CsKGeCl6 (F-43m)

This crystal was derived from K2GeCl6 (I4/m; itself a constructed crystal) by replacing 50% of the K by Cs in an ordered pattern.

How was it computed?
The geometry is from r2SCAN (our DFT code, 500 eV cutoff) under symmetry constraints. Single-point runs followed with the hybrid HSE06 (VASP). Values from PBEsol (our DFT code) and the machine-learned potential MACE-MPA-0 follow a separate relaxation.

Computing times, on virtual CPUs of a shared AMD EPYC server
Method | k-points | One run
r2SCAN (our DFT code) | 5×5×5 | 33 s on 1 CPU
PBEsol (our DFT code) | 5×5×5 | 21 s on 1 CPU
r2SCAN+D3(BJ)-ATM (our DFT code) | 5×5×5 | 18 s on 1 CPU
TM (VASP) | 5×5×5 | not given
HISS (our DFT code) | 3×3×3 | 69 s on 1 CPU
HSE06 (VASP) | 3×3×3 | not given
HSE06+BSE (VASP) | 5×5×5 | not given
MACE-MPA-0 | n/a | 1.2 s on 1 CPU
One run is the wall time to compute the 9-atom cell from scratch, at fixed geometry with those k-points, plus any analysis of its bands, orbitals and charges, which differs between methods. The time of a method with +BSE in its name includes its semilocal bands and screening, but not the run whose gap it borrows.

What does the calculation predict?
Property | r2SCAN | HSE06 | PBEsol | MACE-MPA-0
Band gap (eV) | 2.52 | 3.47 | 2.01 | n/a
Formation energy (eV/atom) | −1.622 | n/a | −1.470 | −1.512
Volume per atom (Å³) | 28.52 | n/a | 27.71 | 30.91
Mean static permittivity | 8.0 | n/a | n/a | n/a
Bulk modulus (GPa) | n/a | n/a | 13 | 9
Harmonic-mean electron mass (m_e) | 0.593 | n/a | 0.543 | n/a

In r2SCAN the gap is direct; the valence edge is mainly Cl p; the conduction edge is mainly Cl p and Ge s. Excitons were added by the Bethe-Salpeter equation (HSE06+BSE, in VASP), on r2SCAN bands moved rigidly to the gap of HSE06. In tests, such excitons' binding energies lay 10 to 90% above those of published calculations. The ions are held still. In a polar crystal their screening weakens the real binding, at times severalfold if it is well under 1 eV. HSE06's gap is often 1 to 3 eV too narrow in a wide-gap crystal, and about 1 eV in a thin film, which puts the excitons too low by as much, and an index up to 15% too high. In HSE06+BSE, the lowest direct exciton's binding energy is 1.49 eV and the lowest bright exciton's energy is 2.67 eV. The binding energy counts from the smallest direct gap, and that exciton is dark or weak.

What is known of its stability?
At 0 K, r2SCAN finds no imaginary vibration at the zone centre. Its r2SCAN energy of mixing from K2GeCl6 and Cs2GeCl6 in the I4/m structure is +9 meV/atom.

Where are the atoms?
The crystal is cubic (F-43m). Its primitive cell in POSCAR format:
CsKGeCl6
1.0
-3.5669 5.0444 -3.5669
3.5669 5.0444 3.5669
3.5669 -5.0444 -3.5669
Cl Cs K Ge
6 1 1 1
Direct
0.2293 0.2293 0
0.7707 0.7707 0
0.2293 0.2293 0.4587
0.7707 0.7707 0.5413
0.2293 0.7707 0
0.7707 0.2293 0
0.75 0.25 0.5
0.25 0.75 0.5
0 0 0

Ge has 6 Cl at 2.31 Å.